Relaxed point defects in CaZn3Al2 (P6/mmm)

Each is one defect in a periodic cell, named by the atoms that it adds and removes. Nearby atoms may have rearranged, and its site needn't be the most stable one. Unless it was free, the lattice is the bulk crystal's, which may come from another functional.

One Zn vacancy (Al18Ca9Zn26), relaxed in r2SCAN:
53
Lattice="-9.4367 0 0 4.7184 -8.1724 0 0 0 12.5413" pbc="T T T"
Ca -0.028 -5.504 0
Zn -3.136 -5.389 0
Zn 3.118 -5.404 0
Zn -1.6 -2.769 0
Zn 1.583 -2.783 0
Ca -4.746 -2.668 0
Ca -9.408 0 0
Zn -3.182 0 0
Al -2.33 -6.827 2.006
Al -7.048 -1.345 2.006
Zn -4.756 0 2.021
Al 2.335 -6.806 2.092
Al -4.721 -5.438 2.096
Zn -2.365 -4.085 2.097
Zn 2.353 -4.087 2.097
Al -0.002 -2.735 2.096
Al -2.384 -1.367 2.092
Zn -3.105 -5.455 4.158
Ca 0 -5.444 4.177
Zn 3.122 -5.407 4.181
Zn -1.596 -2.766 4.181
Zn -7.823 -2.717 4.158
Ca -4.718 -2.728 4.177
Zn -6.248 0 4.164
Zn -3.224 0 4.169
Ca -0.006 0 4.176
Al -2.347 -6.81 6.271
Al 2.341 -6.804 6.271
Al -4.713 -5.435 6.271
Zn -7.079 -4.073 6.271
Zn -2.36 -4.099 6.271
Al 0.005 -2.737 6.271
Al -7.066 -1.362 6.271
Al -2.377 -1.369 6.271
Zn -4.725 0 6.271
Zn -3.105 -5.455 8.384
Ca 0 -5.444 8.365
Zn 3.122 -5.407 8.36
Zn -1.596 -2.766 8.36
Zn -7.823 -2.717 8.384
Ca -4.718 -2.728 8.365
Zn -6.248 0 8.377
Zn -3.224 0 8.372
Ca -0.006 0 8.365
Al 2.335 -6.806 10.449
Al -4.721 -5.438 10.445
Zn -2.365 -4.085 10.444
Zn 2.353 -4.087 10.444
Al -0.002 -2.735 10.445
Al -2.384 -1.367 10.449
Al -2.33 -6.827 10.536
Al -7.048 -1.345 10.536
Zn -4.756 0 10.52
